Relaxed point defects in BeZnO2 (Pca21)

Each is one defect in a periodic cell, named by the atoms that it adds and removes. Nearby atoms may have rearranged, and its site needn't be the most stable one. Unless it was free, the lattice is the bulk crystal's, which may come from another functional.

One interstitial Au atom (AuBe32O64Zn32, charge +3), loosely relaxed in r2SCAN:
129
Lattice="0 5.9975 -9.5732 0 5.9975 9.5732 10.0066 5.9975 0" pbc="T T T"
O 9.516 10.82 -8
O 1.787 6.917 -7.92
Au 9.506 12.759 -7.714
O 4.615 8.444 -7.632
O 7.157 9.508 -7.645
Zn 6.062 11.027 -7.311
Zn 3.731 6.771 -7.173
O 3.722 9.952 -5.558
O 1.219 8.089 -5.549
O 6.214 8.062 -5.549
O 8.722 9.927 -5.523
O 6.481 11.414 -5.256
O 1.467 5.421 -5.184
O 3.961 6.59 -5.224
O 8.965 12.607 -5.043
Zn 0.523 3.716 -4.754
Be 3.091 5.254 -4.759
Be 5.574 6.752 -4.775
Zn 7.997 8.244 -4.768
Zn 3.034 8.278 -4.779
Zn 5.492 9.71 -4.786
Be 0.628 6.774 -4.745
Be 8.1 11.128 -4.659
O 3.188 11.075 -3.155
O 3.173 5.065 -3.14
O 0.673 6.923 -3.125
O 5.667 6.925 -3.137
O 8.139 11.039 -3.096
O 5.655 12.915 -3.135
O 0.397 9.551 -2.86
O 0.398 3.561 -2.817
O 7.92 8.421 -2.811
O 2.904 8.455 -2.845
O 5.423 9.556 -2.849
O 7.898 14.428 -2.767
Zn 1.362 11.218 -2.452
Zn 1.356 5.234 -2.381
Zn 3.83 6.773 -2.416
Be 1.324 8.248 -2.398
Be 6.323 8.237 -2.397
Be 8.819 9.75 -2.389
Be 3.832 9.755 -2.408
Zn 6.308 11.236 -2.359
Zn 8.854 12.745 -2.383
Zn 3.82 12.767 -2.388
Be 6.3 14.23 -2.376
Be 8.84 15.734 -2.384
O 1.34 2.064 -0.769
O 3.82 3.933 -0.778
O 6.329 8.047 -0.756
O 1.318 8.056 -0.767
O 3.833 9.944 -0.772
O 8.776 9.987 -0.768
O 6.298 14.046 -0.753
O 8.839 15.884 -0.779
O 3.559 6.581 -0.457
O 1.082 11.395 -0.483
O 1.045 5.416 -0.428
O 6.069 5.388 -0.435
O 8.588 6.555 -0.378
O 6.039 11.425 -0.415
O 3.542 12.587 -0.413
O 8.547 12.586 -0.434
Zn 9.537 8.354 -0.207
Zn 4.498 8.252 -0.054
Be 1.954 12.727 -0.065
Be 9.536 17.11 -0.105
Zn 2.031 3.761 -0.023
Be 4.43 5.253 -0.038
Be 1.956 6.743 -0.007
Be 6.924 6.722 -0.032
Zn 2.038 9.717 -0.044
Zn 6.979 9.751 -0.026
Be 4.44 11.254 0.001
Be 9.446 11.282 0.008
Be 6.947 12.744 0.009
Zn 9.542 14.213 0.012
Zn 4.508 14.264 -0.016
Zn 7.038 15.701 -0.048
O 4.296 5.077 1.61
O 1.867 6.918 1.638
O 6.708 6.906 1.613
O 4.331 11.08 1.655
O 9.345 11.115 1.65
O 6.849 12.916 1.655
O 2.168 3.591 1.935
O 4.608 8.463 1.912
O 9.75 8.705 1.86
O 2.163 9.484 1.904
O 7.114 9.564 1.931
O 9.629 14.391 1.967
Be 6.118 8.356 2.319
Be 1.302 2.397 2.439
Be 3.7 3.765 2.386
Zn 1.177 5.254 2.374
Zn 3.678 6.783 2.377
Be 1.208 8.207 2.382
Be 3.713 9.736 2.375
Be 8.667 9.848 2.384
Zn 6.167 11.243 2.388
Zn 8.655 12.764 2.422
Be 6.205 14.212 2.388
Be 8.713 15.651 2.425
Zn 1.388 11.086 2.495
Zn 7.589 6.724 3.247
O 1.212 8.069 4.023
O 6.248 8.065 4.016
O 3.702 9.933 4.015
O 8.725 9.994 4.011
O 1.475 5.435 4.335
O 3.977 6.594 4.333
O 6.467 11.419 4.347
O 8.971 12.593 4.376
Zn 0.532 3.78 4.776
Be 3.077 5.266 4.778
Be 0.579 6.758 4.785
Be 5.505 6.752 4.839
Zn 3.004 8.258 4.778
Zn 5.483 9.776 4.787
Be 8.068 11.291 4.798
Zn 8.034 8.49 4.937
O 0.669 6.928 6.435
O 8.162 11.057 6.452
O 2.903 8.439 6.722
O 5.406 9.539 6.717
Zn 8.855 12.745 7.134
Be 1.335 8.246 7.157
Be 3.82 9.741 7.166
Zn 6.315 11.221 7.164

One interstitial Au atom (AuBe32O64Zn32, charge +1), loosely relaxed in r2SCAN:
129
Lattice="0 5.9975 -9.5732 0 5.9975 9.5732 10.0066 5.9975 0" pbc="T T T"
O 9.442 10.78 -8.108
O 1.896 6.955 -7.933
O 4.639 8.439 -7.63
O 7.135 9.51 -7.635
Zn 3.723 6.788 -7.162
Be 6.197 8.226 -7.18
Zn 6.248 11.199 -7.147
Au 9.077 12.007 -6.619
O 1.194 8.049 -5.528
O 6.203 8.042 -5.541
O 8.695 9.849 -5.465
O 3.714 9.923 -5.536
O 3.951 6.577 -5.201
O 6.46 11.392 -5.173
O 1.463 5.417 -5.133
Zn 0.522 3.711 -4.753
Be 5.553 6.738 -4.784
Zn 3.005 8.261 -4.777
Zn 5.492 9.71 -4.784
O 8.942 12.665 -4.766
Be 3.071 5.246 -4.737
Zn 7.978 8.195 -4.734
Be 0.635 6.787 -4.623
Be 7.971 11.155 -4.594
O 3.182 5.065 -3.107
O 5.665 6.925 -3.148
O 3.174 11.066 -3.136
O 5.663 12.928 -3.134
O 0.742 6.922 -3.018
O 8.105 11.012 -3.025
O 0.397 3.545 -2.803
O 2.921 8.448 -2.825
O 7.906 8.411 -2.796
O 0.414 9.541 -2.848
O 5.402 9.551 -2.843
O 7.896 14.449 -2.844
Zn 3.842 6.765 -2.379
Be 6.305 8.245 -2.407
Be 8.811 9.733 -2.363
Be 3.826 9.752 -2.388
Zn 1.349 11.222 -2.423
Zn 6.277 11.242 -2.357
Zn 3.833 12.765 -2.398
Zn 8.848 12.764 -2.417
Be 6.33 14.24 -2.392
Be 8.831 15.728 -2.417
Zn 1.362 5.198 -2.342
Be 1.354 8.258 -2.343
O 1.438 2.075 -0.791
O 3.831 3.919 -0.763
O 6.264 8.066 -0.786
O 6.324 14.053 -0.755
O 8.824 15.931 -0.811
O 1.339 8.082 -0.713
O 3.813 9.946 -0.748
O 8.809 9.957 -0.733
O 6.055 5.371 -0.509
O 1.074 11.456 -0.472
O 1.068 5.417 -0.396
O 3.571 6.559 -0.417
O 8.551 6.63 -0.361
O 6.058 11.421 -0.401
O 3.591 12.568 -0.433
O 8.563 12.588 -0.448
Zn 9.687 8.344 -0.212
Be 6.799 6.71 -0.101
Zn 6.986 9.75 -0.07
Be 9.486 17.222 -0.065
Zn 2.065 3.769 0.03
Be 4.471 5.222 0
Be 1.968 6.751 0.03
Zn 4.464 8.262 -0.001
Zn 2.003 9.771 -0.005
Be 4.456 11.248 0.018
Be 9.465 11.291 0.016
Be 2.006 12.749 -0.011
Be 6.969 12.752 0.009
Zn 4.529 14.249 -0.009
Zn 9.525 14.252 -0.016
Zn 7.042 15.726 -0.025
O 6.535 6.929 1.534
Zn 8.238 7.66 1.588
O 4.413 5.043 1.652
O 1.895 6.923 1.669
O 4.346 11.069 1.669
O 9.366 11.167 1.659
O 6.85 12.907 1.659
O 9.769 8.691 1.807
O 2.105 9.548 1.948
O 7.146 9.499 1.914
O 2.172 3.574 1.966
O 4.533 8.478 1.954
O 9.635 14.338 1.95
Be 1.243 2.274 2.39
Be 3.737 3.751 2.399
Zn 1.206 5.24 2.393
Zn 3.712 6.721 2.379
Be 1.207 8.216 2.397
Be 6.027 8.252 2.411
Be 3.668 9.757 2.407
Be 8.784 9.894 2.391
Zn 6.175 11.218 2.386
Zn 1.393 11.257 2.415
Zn 8.643 12.766 2.447
Be 8.705 15.571 2.352
O 1.206 8.051 4.036
O 6.172 8.051 4.009
O 3.681 9.941 4.039
O 8.725 9.957 4.007
O 3.968 6.559 4.346
O 6.462 11.396 4.344
O 1.463 5.416 4.364
O 8.962 12.564 4.385
Zn 3.015 8.23 4.748
Zn 0.516 3.74 4.783
Be 3.072 5.239 4.793
Be 0.566 6.742 4.798
Be 5.552 6.732 4.807
Zn 7.941 8.348 4.775
Zn 5.472 9.739 4.778
Be 8.074 11.249 4.797
O 0.663 6.93 6.447
O 8.173 11.063 6.433
O 2.922 8.439 6.69
O 5.403 9.532 6.713
Be 1.366 8.243 7.146
Zn 6.328 11.204 7.111
Be 3.834 9.736 7.173
Zn 8.845 12.739 7.177

One interstitial Au atom (AuBe32O64Zn32, charge +2, atomic moments summing to 0.9 μB), loosely relaxed in r2SCAN:
129
Lattice="0 5.9975 -9.5732 0 5.9975 9.5732 10.0066 5.9975 0" pbc="T T T"
O 9.485 10.809 -8.016
O 1.903 6.95 -7.923
O 7.157 9.508 -7.652
Au 9.502 12.758 -7.681
O 4.638 8.465 -7.634
Zn 3.765 6.783 -7.167
O 3.725 9.95 -5.553
O 1.217 8.086 -5.543
O 6.219 8.061 -5.548
O 8.722 9.942 -5.527
O 6.474 11.417 -5.254
O 1.458 5.433 -5.191
O 3.965 6.588 -5.212
O 8.927 12.612 -4.992
Zn 0.524 3.731 -4.77
Be 3.077 5.258 -4.759
Be 5.575 6.75 -4.777
Zn 3.03 8.274 -4.785
Zn 8.006 8.254 -4.776
Zn 5.5 9.714 -4.791
Be 0.598 6.777 -4.738
Be 8.101 11.144 -4.645
O 3.176 11.07 -3.153
O 3.168 5.065 -3.137
O 0.684 6.929 -3.112
O 5.672 6.922 -3.139
O 8.13 11.025 -3.078
O 5.655 12.915 -3.137
O 0.401 9.55 -2.864
O 5.414 9.55 -2.855
O 0.396 3.558 -2.829
O 2.91 8.449 -2.847
O 7.916 8.422 -2.827
O 7.897 14.428 -2.777
Zn 1.346 5.23 -2.38
Zn 3.836 6.766 -2.413
Be 6.326 8.237 -2.399
Be 1.331 8.251 -2.39
Be 8.82 9.736 -2.381
Be 3.827 9.752 -2.406
Zn 1.353 11.223 -2.429
Zn 6.301 11.228 -2.355
Zn 8.854 12.74 -2.396
Zn 3.817 12.763 -2.396
Be 6.305 14.231 -2.379
Be 8.84 15.732 -2.389
O 1.331 2.063 -0.766
O 3.81 3.928 -0.777
O 1.319 8.064 -0.758
O 6.316 8.05 -0.763
O 3.824 9.944 -0.769
O 8.799 9.959 -0.757
O 6.296 14.041 -0.755
O 8.838 15.877 -0.786
O 3.561 6.579 -0.456
O 1.08 11.415 -0.465
O 1.053 5.42 -0.424
O 6.06 5.381 -0.44
O 8.554 6.536 -0.447
O 6.055 11.411 -0.412
O 3.566 12.579 -0.435
O 8.549 12.576 -0.445
Zn 9.516 8.3 -0.174
Zn 7.04 15.698 -0.058
Be 9.51 17.13 -0.098
Zn 2.018 3.752 -0.018
Be 4.429 5.246 -0.038
Be 1.959 6.75 -0.003
Be 6.922 6.721 -0.033
Zn 4.497 8.256 -0.047
Zn 2.025 9.732 -0.031
Zn 7.003 9.736 -0.027
Be 4.453 11.249 0.003
Be 9.451 11.274 0.006
Be 1.982 12.743 -0.038
Be 6.953 12.74 0.006
Zn 9.536 14.207 0.011
Zn 4.507 14.26 -0.013
O 4.293 5.078 1.611
O 1.874 6.927 1.642
O 6.66 6.907 1.61
O 9.345 11.127 1.647
O 4.345 11.078 1.656
O 6.851 12.915 1.653
O 2.173 3.605 1.937
O 4.591 8.479 1.918
O 9.772 8.712 1.88
O 2.145 9.507 1.918
O 7.124 9.548 1.93
O 9.629 14.376 1.964
Zn 6.068 5.041 2.233
Be 6.108 8.342 2.309
Be 1.32 2.38 2.426
Be 3.703 3.768 2.386
Zn 1.174 5.258 2.37
Zn 3.686 6.785 2.376
Be 1.202 8.215 2.387
Be 3.702 9.749 2.379
Be 8.693 9.837 2.377
Zn 6.181 11.233 2.38
Zn 8.658 12.76 2.426
Be 6.213 14.217 2.386
Be 8.724 15.656 2.411
Zn 1.387 11.151 2.465
Zn 7.564 6.717 3.256
O 1.208 8.071 4.029
O 6.243 8.063 4.018
O 3.701 9.942 4.021
O 8.729 9.989 4.01
O 1.472 5.439 4.336
O 3.967 6.597 4.339
O 6.466 11.417 4.344
O 8.964 12.592 4.381
Zn 0.538 3.781 4.773
Be 3.072 5.262 4.78
Be 0.572 6.759 4.79
Be 5.503 6.75 4.835
Zn 2.997 8.266 4.775
Zn 5.485 9.773 4.784
Be 8.069 11.281 4.796
Zn 8.04 8.477 4.925
O 0.668 6.929 6.437
O 8.157 11.043 6.436
O 2.902 8.44 6.716
O 5.404 9.537 6.714
Zn 8.846 12.737 7.132
Be 1.332 8.247 7.163
Be 3.819 9.741 7.167
Zn 6.326 11.218 7.168
